Relaxed structures: F-43m InP(110) on I-43d Bi4Si3O12(110)

6 cells of InP(110) on 2 of Bi4Si3O12(110), with [1-1-1] along [001]; the film is strained by +0.4% and +0.4% in the plane and −0.2% along its normal. The learned potential PET-MAD placed the film on the substrate, for up to three pairs of terminations. DFT then relaxed up to 6 Å on each side of the interface, with the rest of the substrate held and the rest of the film rigid, and the same atoms of each slab alone.

The strained slab of F-43m InP(110) alone (66 In and 66 P atoms), relaxed in r2SCAN+rVV10:
132
Lattice="5.9114 8.3599 0 -11.8227 8.3599 0 0 0 34.56" pbc="T T F"
P 0.934 2.434 6.68
P -4.977 6.614 6.68
P -1.036 8.008 6.68
P 2.905 9.401 6.68
P -6.948 12.187 6.68
P -3.007 13.581 6.68
In -0.626 0.576 7.341
In -6.537 4.756 7.341
In -2.597 6.15 7.341
In 1.344 7.543 7.341
In -8.508 10.33 7.341
In -4.567 11.723 7.341
In 0.499 3.666 8.888
In -5.412 7.846 8.888
In -1.471 9.239 8.888
In 2.47 10.633 8.888
In -7.382 13.419 8.888
In -3.441 14.812 8.888
P -1.961 4.356 8.994
P 1.98 5.749 8.994
P -7.872 8.536 8.994
P -3.931 9.929 8.994
P 0.01 11.323 8.994
P -5.902 15.503 8.994
P 0.985 2.291 11.026
P -4.926 6.471 11.026
P -0.985 7.865 11.026
P 2.956 9.258 11.026
P -6.896 12.044 11.026
P -2.955 13.438 11.026
In -2.462 5.771 11.079
In 1.479 7.165 11.079
In 5.42 8.558 11.079
In -8.373 9.951 11.079
In -4.432 11.345 11.079
In -0.491 12.738 11.079
In 0.5 3.662 13.126
P -1.962 4.352 13.125
P 1.979 5.745 13.125
In -5.412 7.842 13.126
P -7.873 8.532 13.125
In -1.471 9.235 13.126
P -3.932 9.925 13.125
In 2.47 10.629 13.126
P 0.009 11.319 13.125
In -7.382 13.415 13.126
In -3.441 14.809 13.126
P -5.902 15.499 13.125
P 0.994 2.262 15.202
In -2.456 5.752 15.202
P -4.917 6.442 15.202
In 1.485 7.145 15.202
P -0.976 7.835 15.202
In 5.426 8.539 15.202
P 2.965 9.229 15.202
In -8.367 9.932 15.202
In -4.426 11.325 15.202
P -6.888 12.015 15.202
In -0.485 12.719 15.202
P -2.947 13.409 15.202
In 0.5 3.662 17.279
P -1.962 4.352 17.279
P 1.979 5.745 17.279
In -5.412 7.842 17.279
P -7.873 8.532 17.279
In -1.471 9.235 17.279
P -3.932 9.925 17.279
In 2.47 10.629 17.279
P 0.009 11.319 17.279
In -7.382 13.415 17.279
In -3.441 14.809 17.279
P -5.902 15.499 17.279
P 0.994 2.262 19.355
In -2.456 5.752 19.356
P -4.917 6.442 19.355
In 1.485 7.145 19.356
P -0.976 7.835 19.355
In 5.426 8.539 19.356
P 2.965 9.229 19.355
In -8.367 9.932 19.356
In -4.426 11.325 19.356
P -6.888 12.015 19.355
In -0.485 12.719 19.356
P -2.947 13.409 19.355
In 0.5 3.662 21.432
P -1.962 4.352 21.432
P 1.979 5.745 21.432
In -5.412 7.842 21.432
P -7.873 8.532 21.432
In -1.471 9.235 21.432
P -3.932 9.925 21.432
In 2.47 10.629 21.432
P 0.009 11.319 21.432
In -7.382 13.415 21.432
In -3.441 14.809 21.432
P -5.902 15.499 21.432
P 0.981 2.289 23.531
In -2.467 5.77 23.472
P -4.93 6.469 23.531
In 1.474 7.163 23.472
P -0.989 7.862 23.531
In 5.415 8.556 23.472
P 2.952 9.256 23.531
In -8.378 9.95 23.472
In -4.437 11.343 23.472
P -6.901 12.042 23.531
In -0.496 12.736 23.472
P -2.96 13.436 23.531
P -1.967 4.356 25.564
P 1.974 5.749 25.564
P -7.878 8.536 25.564
P -3.937 9.929 25.564
P 0.004 11.323 25.564
P -5.908 15.503 25.564
In 0.491 3.674 25.657
In -5.421 7.854 25.657
In -1.48 9.248 25.657
In 2.461 10.641 25.657
In -7.391 13.428 25.657
In -3.45 14.821 25.657
In -0.631 0.57 27.214
In -6.543 4.75 27.214
In -2.602 6.144 27.214
In 1.339 7.537 27.214
In -8.513 10.324 27.214
In -4.572 11.717 27.214
P 0.931 2.425 27.865
P -4.98 6.605 27.865
P -1.039 7.998 27.865
P 2.902 9.392 27.865
P -6.95 12.178 27.865
P -3.009 13.572 27.865
